Relaxed point defects in Ti3NbN4 (Pm-3m)

Each is one defect in a periodic cell, named by the atoms that it adds and removes. Nearby atoms may have rearranged, and its site needn't be the most stable one. Unless it was free, the lattice is the bulk crystal's, which may come from another functional.

One interstitial He atom (HeN8Nb2Ti6), relaxed in r2SCAN with the lattice free:
17
Lattice="-4.3418 -4.3418 -0.0063 0 4.3355 -4.3355 4.3355 -4.3355 0" pbc="T T T"
N 0.059 -2.208 -4.272
Ti 2.165 -2.175 -4.327
N -2.204 0.055 -4.272
Nb -0.004 4.327 -4.335
Nb 0.101 0.097 -4.229
Ti 2.07 2.066 -4.246
Ti 2.07 0.08 -2.26
Ti 0.084 2.066 -2.26
N 0.059 -4.281 -2.199
Ti 2.165 -4.336 -2.166
N 2.085 -2.255 -2.246
N -2.157 -2.161 -2.152
Ti 0.004 -2.175 -2.166
N -0.029 -0.034 -2.123
He -1.131 -5.471 -1.127
N 2.208 -4.369 -0.024
N -0.029 -2.132 -0.024
